Relaxed point defects in Cd4SeS3 (Pmn21)

Each is one defect in a periodic cell, named by the atoms that it adds and removes. Nearby atoms may have rearranged, and its site needn't be the most stable one. Unless it was free, the lattice is the bulk crystal's, which may come from another functional.

One interstitial N atom (Cd48NS36Se12, atomic moments summing to 0.7 μB), loosely relaxed in r2SCAN:
97
Lattice="8.4139 7.2862 -6.8428 -8.4139 7.2862 -6.8428 0 14.5725 6.8428" pbc="T T T"
Cd 0.026 13.224 -10.368
Cd 0.035 20.59 -10.376
S 2.149 12.12 -9.503
S -2.108 12.153 -9.473
Se 0.078 15.709 -9.489
Cd -4.204 8.57 -6.951
Cd 4.22 8.57 -6.967
Cd 2.085 12.102 -6.954
Cd 6.374 12.098 -6.964
Cd 2.063 19.435 -6.994
Cd -6.355 12.107 -6.924
Cd -2.033 12.113 -6.922
Cd -4.191 15.868 -6.936
Cd 4.211 15.91 -6.918
Cd -2.017 19.369 -6.931
Cd -0.051 23.05 -6.888
Cd -0.011 8.477 -6.823
Cd 0.008 15.747 -6.835
S -6.315 9.708 -6.079
S -2.108 9.72 -6.067
S 2.109 9.706 -6.096
S 6.324 9.708 -6.084
S 0.037 13.322 -6.071
Se -4.196 13.37 -6.073
Se 4.237 13.383 -6.06
S -2.079 16.978 -6.058
S 2.079 17.049 -6.128
S 0.009 20.638 -6.086
S -2.125 24.296 -6.061
S 2.064 24.261 -6.099
S -0.015 27.873 -6.071
Cd 6.187 17.097 -3.709
Cd 2.156 9.674 -3.553
Cd 2.14 17.322 -3.592
Cd 2.153 24.307 -3.553
Cd -0.005 5.97 -3.52
Cd 6.327 9.608 -3.541
Cd -6.231 9.764 -3.529
Cd -2.147 9.785 -3.511
Cd 4.361 13.025 -3.457
Cd 0.104 13.326 -3.52
Cd -6.308 17.001 -3.518
Cd -2.126 17.008 -3.508
Cd -0.07 20.651 -3.543
Cd -2.178 24.351 -3.506
Cd -4.194 6.119 -3.428
Cd 4.209 6.091 -3.405
Cd -4.164 13.419 -3.426
Cd 4.235 20.7 -3.421
Cd -4.221 20.611 -3.324
N 4.145 16.507 -3.149
S -2.114 4.841 -2.664
Se -0.008 8.467 -2.678
S 2.131 12.044 -2.663
S -6.259 12.164 -2.69
S -2.047 12.197 -2.706
S -4.216 15.838 -2.652
Se 0.108 15.841 -2.693
Se 8.286 15.807 -2.697
S 6.317 19.442 -2.685
S -4.222 23.083 -2.665
S 4.218 23.124 -2.668
S 2.114 4.868 -2.629
S -4.186 8.539 -2.64
S 4.224 8.511 -2.644
S 6.476 11.969 -2.628
S -6.337 19.391 -2.64
S -2.095 19.407 -2.639
S 2.063 19.635 -2.621
Se -0.02 23.122 -2.632
S 3.95 15.189 -2.204
Cd -2.022 12.167 -0.166
Cd 2.058 12.086 -0.121
Cd -4.218 15.858 -0.104
Cd -6.374 19.372 -0.097
Cd -2.044 19.375 -0.098
Cd 2.051 19.442 -0.09
Cd 6.348 19.381 -0.147
Cd 0.005 1.159 0.023
Cd 0.051 8.455 -0.033
Cd 0.023 15.768 -0.047
Cd 4.126 15.807 0.288
S -2.038 9.754 0.614
S 0.034 13.353 0.745
S -2.093 16.982 0.745
S 0 6.04 0.763
S 2.111 9.702 0.776
Se -4.188 13.363 0.766
S 2.033 17.074 0.84
Se -4.212 20.638 0.76
S -0.018 20.626 0.782
Se 4.225 20.656 0.781
Se 4.222 13.246 0.869
Cd 0.011 13.283 3.291
Cd -2.141 17.032 3.285
Cd 2.116 17.047 3.389
Se -0.021 15.759 4.217
